Relaxed structures: Fm-3m LaP(100) on P-62m CaAgAs(10-10)

5 cells of LaP(100) on 3 of CaAgAs(10-10), with [011] along [0001]; the film is strained by +0.7% and −0.3% in the plane and +0.3% along its normal. The learned potential PET-MAD placed the film on the substrate, for up to three pairs of terminations. DFT then relaxed up to 6 Å on each side of the interface, with the rest of the substrate held and the rest of the film rigid, and the same atoms of each slab alone.

The interface (36 Ag, 36 As, 36 Ca, 40 La and 40 P atoms), relaxed in r2SCAN+rVV10:
188
Lattice="4.2642 0 0 0 21.5411 0 0 0 60.48" pbc="T T F"
As 0.001 0.005 6.955
Ca 4.263 2.899 7.043
As 0.001 7.186 6.955
Ca 4.263 10.079 7.043
As 0.001 14.366 6.955
Ca 4.263 17.259 7.043
Ag 2.132 5.588 7.211
Ag 2.132 12.768 7.211
Ag 2.132 19.948 7.211
Ag 2.127 0.902 8.504
Ag 2.127 8.082 8.504
Ag 2.127 15.263 8.504
As 2.132 3.571 8.957
As 2.132 10.751 8.957
As 2.132 17.932 8.957
Ca 4.263 5.732 9.556
Ca 4.263 12.912 9.556
Ca 4.263 20.093 9.556
Ca 4.263 2.072 10.599
Ca 4.263 9.253 10.599
Ca 4.263 16.433 10.599
As 2.131 7.178 11.121
As 2.131 14.358 11.121
As 2.131 21.539 11.121
Ag 2.132 4.486 11.608
Ag 2.132 11.667 11.608
Ag 2.132 18.847 11.608
Ag 2.132 1.798 13.16
As 0 3.59 13.16
Ca 0 6.562 13.16
Ag 2.132 8.979 13.16
As 0 10.771 13.16
Ca 0 13.742 13.16
Ag 2.132 16.159 13.16
As 0 17.951 13.16
Ca 0 20.922 13.16
Ag 2.132 4.486 14.712
Ag 2.132 11.667 14.712
Ag 2.132 18.847 14.712
As 2.132 0 15.233
As 2.132 7.18 15.233
As 2.132 14.361 15.233
Ca 0 2.104 15.734
Ca 0 9.285 15.734
Ca 0 16.465 15.734
Ca 0 5.695 16.805
Ca 0 12.875 16.805
Ca 0 20.055 16.805
As 2.132 3.59 17.306
As 2.132 10.771 17.306
As 2.132 17.951 17.306
Ag 2.132 0.896 17.827
Ag 2.132 8.076 17.827
Ag 2.132 15.257 17.827
As 0 0 19.379
Ca 0 2.971 19.379
Ag 2.132 5.388 19.379
As 0 7.18 19.379
Ca 0 10.152 19.379
Ag 2.132 12.569 19.379
As 0 14.361 19.379
Ca 0 17.332 19.379
Ag 2.132 19.749 19.379
Ag 2.132 0.896 20.931
Ag 2.132 8.076 20.931
Ag 2.132 15.257 20.931
As 2.132 3.59 21.452
As 2.132 10.771 21.452
As 2.132 17.951 21.452
Ca 0 5.695 21.952
Ca 0 12.875 21.952
Ca 0 20.055 21.952
Ca 0 2.104 23.024
Ca 0 9.285 23.024
Ca 0 16.465 23.024
As 2.132 0 23.524
As 2.132 7.18 23.524
As 2.132 14.361 23.524
Ag 2.132 4.486 24.045
Ag 2.132 11.667 24.045
Ag 2.132 18.847 24.045
As 4.23 3.586 25.506
Ca 4.238 6.583 25.546
Ag 2.111 9.022 25.55
As 0.003 10.791 25.544
Ag 2.076 1.756 25.613
Ca 0.032 13.726 25.629
Ag 2.172 16.146 25.597
As 0.023 17.952 25.573
Ca 4.244 20.916 25.692
Ag 2.069 4.564 26.956
Ag 2.165 18.881 27.12
Ag 2.151 11.637 27.169
As 2.09 7.215 27.554
As 2.205 14.273 27.692
As 2.063 0.038 27.888
Ca 4.096 2.228 28.095
Ca 4.195 9.361 28.101
Ca 0.099 16.431 28.174
Ca 4.184 5.724 29.194
As 2.058 3.813 29.441
Ca 0.09 12.745 29.41
As 2.259 17.873 29.532
Ca 0.139 19.867 29.567
As 2.152 10.688 29.738
Ag 1.66 7.934 30.034
Ag 1.577 1.385 30.246
Ag 2.238 15.165 30.187
P 0.305 15.001 31.977
P 0.498 6.668 32.095
La 2.537 4.307 32.305
La 2.532 17.371 32.397
P 0.478 2.071 32.496
La 2.679 8.889 32.597
La 2.489 12.889 32.587
P 0.397 19.476 32.579
La 2.61 21.517 32.724
P 0.396 10.94 32.757
P 2.576 4.405 35.397
La 0.448 2.249 35.501
La 0.456 6.536 35.457
P 2.574 8.661 35.525
P 2.545 13.042 35.532
La 0.414 15.145 35.508
P 2.544 17.258 35.465
La 0.432 19.41 35.547
P 2.566 0.066 35.573
La 0.443 10.852 35.603
La 2.563 0.069 38.533
P 0.431 2.223 38.533
La 2.563 4.378 38.533
P 0.431 6.532 38.533
La 2.563 8.686 38.533
P 0.431 10.84 38.533
La 2.563 12.994 38.533
P 0.431 15.148 38.533
La 2.563 17.302 38.533
P 0.431 19.456 38.533
P 2.563 0.069 41.566
La 0.431 2.223 41.566
P 2.563 4.378 41.566
La 0.431 6.532 41.566
P 2.563 8.686 41.566
La 0.431 10.84 41.566
P 2.563 12.994 41.566
La 0.431 15.148 41.566
P 2.563 17.302 41.566
La 0.431 19.456 41.566
La 2.563 0.069 44.599
P 0.431 2.223 44.599
La 2.563 4.378 44.599
P 0.431 6.532 44.599
La 2.563 8.686 44.599
P 0.431 10.84 44.599
La 2.563 12.994 44.599
P 0.431 15.148 44.599
La 2.563 17.302 44.599
P 0.431 19.456 44.599
P 2.563 0.069 47.632
La 0.431 2.223 47.632
P 2.563 4.378 47.632
La 0.431 6.532 47.632
P 2.563 8.686 47.632
La 0.431 10.84 47.632
P 2.563 12.994 47.632
La 0.431 15.148 47.632
P 2.563 17.302 47.632
La 0.431 19.456 47.632
La 2.564 0.077 50.613
P 0.425 2.229 50.639
La 2.564 4.385 50.613
P 0.425 6.537 50.639
La 2.564 8.693 50.613
P 0.425 10.846 50.639
La 2.564 13.001 50.613
P 0.425 15.154 50.639
La 2.564 17.31 50.613
P 0.425 19.462 50.639
P 2.561 0.079 53.608
La 0.433 2.236 53.551
P 2.561 4.387 53.608
La 0.433 6.544 53.551
P 2.561 8.695 53.608
La 0.433 10.852 53.551
P 2.561 13.003 53.608
La 0.433 15.16 53.551
P 2.561 17.312 53.608
La 0.433 19.468 53.551

The strained slab of Fm-3m LaP(100) alone (40 La and 40 P atoms), relaxed in r2SCAN+rVV10:
80
Lattice="4.2642 0 0 0 21.5411 0 0 0 34.56" pbc="T T F"
P 0.401 2.213 6.74
P 0.401 6.522 6.74
P 0.401 10.83 6.74
P 0.401 15.138 6.74
P 0.401 19.446 6.74
La 2.534 0.059 6.765
La 2.534 4.367 6.765
La 2.534 8.675 6.765
La 2.534 12.984 6.765
La 2.534 17.292 6.765
P 2.534 0.057 9.705
La 0.402 2.211 9.706
P 2.534 4.366 9.705
La 0.402 6.519 9.706
P 2.534 8.674 9.705
La 0.402 10.828 9.706
P 2.534 12.982 9.705
La 0.402 15.136 9.706
P 2.534 17.29 9.705
La 0.402 19.444 9.706
La 2.534 0.054 12.731
P 0.402 2.208 12.731
La 2.534 4.362 12.731
P 0.402 6.516 12.731
La 2.534 8.67 12.731
P 0.402 10.824 12.731
La 2.534 12.978 12.731
P 0.402 15.133 12.731
La 2.534 17.287 12.731
P 0.402 19.441 12.731
P 2.534 0.054 15.764
La 0.402 2.208 15.764
P 2.534 4.362 15.764
La 0.402 6.516 15.764
P 2.534 8.67 15.764
La 0.402 10.824 15.764
P 2.534 12.978 15.764
La 0.402 15.133 15.764
P 2.534 17.287 15.764
La 0.402 19.441 15.764
La 2.534 0.054 18.797
P 0.402 2.208 18.797
La 2.534 4.362 18.797
P 0.402 6.516 18.797
La 2.534 8.67 18.797
P 0.402 10.824 18.797
La 2.534 12.978 18.797
P 0.402 15.133 18.797
La 2.534 17.287 18.797
P 0.402 19.441 18.797
P 2.534 0.054 21.83
La 0.402 2.208 21.83
P 2.534 4.362 21.83
La 0.402 6.516 21.83
P 2.534 8.67 21.83
La 0.402 10.824 21.83
P 2.534 12.978 21.83
La 0.402 15.133 21.83
P 2.534 17.287 21.83
La 0.402 19.441 21.83
La 2.536 0.061 24.811
P 0.397 2.214 24.837
La 2.536 4.369 24.811
P 0.397 6.522 24.837
La 2.536 8.678 24.811
P 0.397 10.83 24.837
La 2.536 12.986 24.811
P 0.397 15.138 24.837
La 2.536 17.294 24.811
P 0.397 19.447 24.837
La 0.405 2.22 27.749
La 0.405 6.528 27.749
La 0.405 10.836 27.749
La 0.405 15.145 27.749
La 0.405 19.453 27.749
P 2.533 0.063 27.806
P 2.533 4.371 27.806
P 2.533 8.68 27.806
P 2.533 12.988 27.806
P 2.533 17.296 27.806

The interface (36 Ag, 36 As, 36 Ca, 40 La and 40 P atoms), relaxed in r2SCAN+rVV10:
188
Lattice="4.2642 0 0 0 21.5411 0 0 0 60.48" pbc="T T F"
Ag 2.128 1.228 6.846
Ag 2.128 8.409 6.846
Ag 2.128 15.589 6.846
As 2.134 3.754 7.075
As 2.134 10.934 7.075
As 2.134 18.115 7.075
Ca 0.002 5.638 7.442
Ca 0.002 12.818 7.442
Ca 0.002 19.998 7.442
Ca 4.261 2.271 8.672
Ca 4.261 9.451 8.672
Ca 4.261 16.632 8.672
As 2.131 7.157 9.117
As 2.131 14.337 9.117
As 2.131 21.518 9.117
Ag 2.128 4.495 9.67
Ag 2.128 11.676 9.67
Ag 2.128 18.856 9.67
Ag 2.133 1.818 11.196
Ca 4.263 6.577 11.176
Ag 2.133 8.998 11.196
Ca 4.263 13.757 11.176
Ag 2.133 16.179 11.196
Ca 4.263 20.938 11.176
As 4.264 3.614 11.251
As 4.264 10.794 11.251
As 4.264 17.974 11.251
Ag 2.132 4.486 12.726
Ag 2.132 11.667 12.726
Ag 2.132 18.847 12.726
As 2.132 0 13.247
As 2.132 7.18 13.247
As 2.132 14.361 13.247
Ca 0 2.104 13.747
Ca 0 9.285 13.747
Ca 0 16.465 13.747
Ca 0 5.695 14.819
Ca 0 12.875 14.819
Ca 0 20.055 14.819
As 2.132 3.59 15.319
As 2.132 10.771 15.319
As 2.132 17.951 15.319
Ag 2.132 0.896 15.84
Ag 2.132 8.076 15.84
Ag 2.132 15.257 15.84
As 0 0 17.392
Ca 0 2.971 17.392
Ag 2.132 5.388 17.392
As 0 7.18 17.392
Ca 0 10.152 17.392
Ag 2.132 12.569 17.392
As 0 14.361 17.392
Ca 0 17.332 17.392
Ag 2.132 19.749 17.392
Ag 2.132 0.896 18.944
Ag 2.132 8.076 18.944
Ag 2.132 15.257 18.944
As 2.132 3.59 19.465
As 2.132 10.771 19.465
As 2.132 17.951 19.465
Ca 0 5.695 19.966
Ca 0 12.875 19.966
Ca 0 20.055 19.966
Ca 0 2.104 21.037
Ca 0 9.285 21.037
Ca 0 16.465 21.037
As 2.132 0 21.538
As 2.132 7.18 21.538
As 2.132 14.361 21.538
Ag 2.132 4.486 22.059
Ag 2.132 11.667 22.059
Ag 2.132 18.847 22.059
Ag 2.132 1.798 23.611
As 0 3.59 23.611
Ca 0 6.562 23.611
Ag 2.132 8.979 23.611
As 0 10.771 23.611
Ca 0 13.742 23.611
Ag 2.132 16.159 23.611
As 0 17.951 23.611
Ca 0 20.922 23.611
Ag 2.132 4.486 25.162
Ag 2.132 11.667 25.162
Ag 2.132 18.847 25.162
As 2.13 14.373 25.6
As 2.142 7.191 25.68
As 2.13 21.523 25.658
Ca 0.003 2.083 26.223
Ca 0.011 9.261 26.171
Ca 4.253 16.466 26.203
Ca 0.002 12.845 27.077
Ca 0.017 5.764 27.302
Ca 4.247 20.025 27.306
As 2.137 10.774 27.72
As 2.138 3.644 27.81
As 2.084 17.938 27.958
Ag 2.121 15.183 28.149
Ag 2.135 0.883 28.235
Ag 2.157 8.15 28.332
As 0.016 14.236 29.518
As 0.01 0.125 29.613
Ag 2.179 5.657 29.687
Ca 4.256 10.44 29.704
Ca 4.252 2.988 29.797
Ag 2.153 12.661 29.803
Ca 4.149 16.996 29.823
As 0.043 7.375 29.917
Ag 2.119 19.902 30.167
P 2.294 11.417 32.124
P 2.294 3.046 32.272
La 0.161 13.742 32.413
La 0.216 0.715 32.533
P 2.336 16.029 32.524
La 0.164 5.235 32.646
P 2.324 20.142 32.726
La 0.178 9.218 32.764
P 2.29 7.229 32.867
La 0.213 18.102 32.896
P 0.182 13.699 35.52
P 0.184 0.837 35.59
La 2.317 2.964 35.575
P 0.179 5.081 35.619
P 0.179 9.447 35.64
La 2.313 11.58 35.604
La 2.322 15.839 35.6
La 2.314 7.233 35.719
P 0.194 18.039 35.693
La 2.325 20.248 35.675
La 0.183 0.805 38.647
P 2.315 2.959 38.647
La 0.183 5.113 38.647
P 2.315 7.267 38.647
La 0.183 9.421 38.647
P 2.315 11.575 38.647
La 0.183 13.73 38.647
P 2.315 15.884 38.647
La 0.183 18.038 38.647
P 2.315 20.192 38.647
P 0.183 0.805 41.68
La 2.315 2.959 41.68
P 0.183 5.113 41.68
La 2.315 7.267 41.68
P 0.183 9.421 41.68
La 2.315 11.575 41.68
P 0.183 13.73 41.68
La 2.315 15.884 41.68
P 0.183 18.038 41.68
La 2.315 20.192 41.68
La 0.183 0.805 44.713
P 2.315 2.959 44.713
La 0.183 5.113 44.713
P 2.315 7.267 44.713
La 0.183 9.421 44.713
P 2.315 11.575 44.713
La 0.183 13.73 44.713
P 2.315 15.884 44.713
La 0.183 18.038 44.713
P 2.315 20.192 44.713
P 0.183 0.805 47.746
La 2.315 2.959 47.746
P 0.183 5.113 47.746
La 2.315 7.267 47.746
P 0.183 9.421 47.746
La 2.315 11.575 47.746
P 0.183 13.73 47.746
La 2.315 15.884 47.746
P 0.183 18.038 47.746
La 2.315 20.192 47.746
La 0.184 0.812 50.727
La 0.184 5.121 50.727
La 0.184 9.429 50.727
La 0.184 13.737 50.727
La 0.184 18.045 50.727
P 2.309 2.965 50.753
P 2.309 7.273 50.753
P 2.309 11.581 50.753
P 2.309 15.89 50.753
P 2.309 20.198 50.753
P 0.181 0.814 53.723
La 2.317 2.971 53.665
P 0.181 5.122 53.723
La 2.317 7.279 53.665
P 0.181 9.431 53.723
La 2.317 11.588 53.665
P 0.181 13.739 53.723
La 2.317 15.896 53.665
P 0.181 18.047 53.723
La 2.317 20.204 53.665

The interface (36 Ag, 36 As, 36 Ca, 40 La and 40 P atoms), relaxed in r2SCAN+rVV10:
188
Lattice="4.2642 0 0 0 21.5411 0 0 0 60.48" pbc="T T F"
Ca 4.262 1.94 6.594
Ca 4.262 9.12 6.594
Ca 4.262 16.301 6.594
As 2.13 0.12 6.983
As 2.13 7.3 6.983
As 2.13 14.481 6.983
Ag 2.128 4.766 7.723
Ag 2.128 11.946 7.723
Ag 2.128 19.126 7.723
As 4.262 3.612 9.012
Ca 4.262 6.623 9.017
As 4.262 10.793 9.012
Ca 4.262 13.804 9.017
As 4.262 17.973 9.012
Ca 4.262 20.984 9.017
Ag 2.131 1.835 9.09
Ag 2.131 9.016 9.09
Ag 2.131 16.196 9.09
Ag 2.132 4.492 10.632
Ag 2.132 11.672 10.632
Ag 2.132 18.852 10.632
As 2.131 0.01 11.153
As 2.131 7.19 11.153
As 2.131 14.371 11.153
Ca 0 2.104 11.62
Ca 0 9.285 11.62
Ca 0 16.465 11.62
Ca 0 5.695 12.692
Ca 0 12.875 12.692
Ca 0 20.055 12.692
As 2.132 3.59 13.192
As 2.132 10.771 13.192
As 2.132 17.951 13.192
Ag 2.132 0.896 13.713
Ag 2.132 8.076 13.713
Ag 2.132 15.257 13.713
As 0 0 15.265
Ca 0 2.971 15.265
Ag 2.132 5.388 15.265
As 0 7.18 15.265
Ca 0 10.152 15.265
Ag 2.132 12.569 15.265
As 0 14.361 15.265
Ca 0 17.332 15.265
Ag 2.132 19.749 15.265
Ag 2.132 0.896 16.817
Ag 2.132 8.076 16.817
Ag 2.132 15.257 16.817
As 2.132 3.59 17.338
As 2.132 10.771 17.338
As 2.132 17.951 17.338
Ca 0 5.695 17.838
Ca 0 12.875 17.838
Ca 0 20.055 17.838
Ca 0 2.104 18.91
Ca 0 9.285 18.91
Ca 0 16.465 18.91
As 2.132 0 19.411
As 2.132 7.18 19.411
As 2.132 14.361 19.411
Ag 2.132 4.486 19.932
Ag 2.132 11.667 19.932
Ag 2.132 18.847 19.932
Ag 2.132 1.798 21.483
As 0 3.59 21.483
Ca 0 6.562 21.483
Ag 2.132 8.979 21.483
As 0 10.771 21.483
Ca 0 13.742 21.483
Ag 2.132 16.159 21.483
As 0 17.951 21.483
Ca 0 20.922 21.483
Ag 2.132 4.486 23.035
Ag 2.132 11.667 23.035
Ag 2.132 18.847 23.035
As 2.132 0 23.556
As 2.132 7.18 23.556
As 2.132 14.361 23.556
Ca 0 2.104 24.057
Ca 0 9.285 24.057
Ca 0 16.465 24.057
Ca 0.001 12.87 25.137
Ca 0.001 20.026 25.089
Ca 0.001 5.696 25.16
As 2.133 3.596 25.603
As 2.133 10.758 25.617
As 2.133 17.954 25.609
Ag 2.133 0.891 26.059
Ag 2.133 15.275 26.115
Ag 2.133 8.041 26.161
Ag 2.134 12.624 27.636
As 0.001 21.536 27.606
Ca 0.002 2.939 27.684
Ag 2.134 5.378 27.708
As 0.001 14.451 27.708
Ag 2.134 19.777 27.656
As 0.001 7.137 27.834
Ca 0.001 10.14 27.75
Ca 0.002 17.443 27.778
Ag 2.134 0.991 28.984
Ag 2.134 15.585 29.076
Ag 2.133 8.28 29.168
As 2.135 3.496 29.71
As 2.134 10.889 29.703
As 2.135 18.154 29.814
Ca 0.003 12.805 30.104
Ca 0.004 20.097 30.143
Ca 0.004 5.318 30.239
La 2.14 2.353 32.622
P 0.007 0.084 32.697
La 2.139 10.827 32.793
P 0.007 8.682 32.933
P 0.007 13.134 32.873
La 2.14 15.326 32.913
P 0.007 4.538 32.975
La 2.139 19.428 33.016
La 2.14 6.642 33.132
P 0.007 17.387 33.055
La 0.008 0.175 35.837
P 2.14 2.293 35.804
La 0.008 4.41 35.913
La 0.008 8.81 35.929
P 2.14 10.934 35.87
La 0.008 13.075 35.873
P 2.14 15.224 35.881
P 2.14 19.562 35.933
P 2.14 6.62 35.962
La 0.008 17.378 35.957
P 0.008 0.158 38.927
La 2.14 2.312 38.927
P 0.008 4.466 38.927
La 2.14 6.62 38.927
P 0.008 8.774 38.927
La 2.14 10.929 38.927
P 0.008 13.083 38.927
La 2.14 15.237 38.927
P 0.008 17.391 38.927
La 2.14 19.545 38.927
La 0.008 0.158 41.96
P 2.14 2.312 41.96
La 0.008 4.466 41.96
P 2.14 6.62 41.96
La 0.008 8.774 41.96
P 2.14 10.929 41.96
La 0.008 13.083 41.96
P 2.14 15.237 41.96
La 0.008 17.391 41.96
P 2.14 19.545 41.96
P 0.008 0.158 44.993
La 2.14 2.312 44.993
P 0.008 4.466 44.993
La 2.14 6.62 44.993
P 0.008 8.774 44.993
La 2.14 10.929 44.993
P 0.008 13.083 44.993
La 2.14 15.237 44.993
P 0.008 17.391 44.993
La 2.14 19.545 44.993
La 0.008 0.158 48.026
P 2.14 2.312 48.026
La 0.008 4.466 48.026
P 2.14 6.62 48.026
La 0.008 8.774 48.026
P 2.14 10.929 48.026
La 0.008 13.083 48.026
P 2.14 15.237 48.026
La 0.008 17.391 48.026
P 2.14 19.545 48.026
P 0.003 0.164 51.033
La 2.142 2.32 51.007
P 0.003 4.472 51.033
La 2.142 6.628 51.007
P 0.003 8.78 51.033
La 2.142 10.936 51.007
P 0.003 13.088 51.033
La 2.142 15.244 51.007
P 0.003 17.397 51.033
La 2.142 19.552 51.007
La 0.011 0.17 53.945
La 0.011 4.478 53.945
La 0.011 8.787 53.945
La 0.011 13.095 53.945
La 0.011 17.403 53.945
P 2.139 2.321 54.002
P 2.139 6.63 54.002
P 2.139 10.938 54.002
P 2.139 15.246 54.002
P 2.139 19.554 54.002
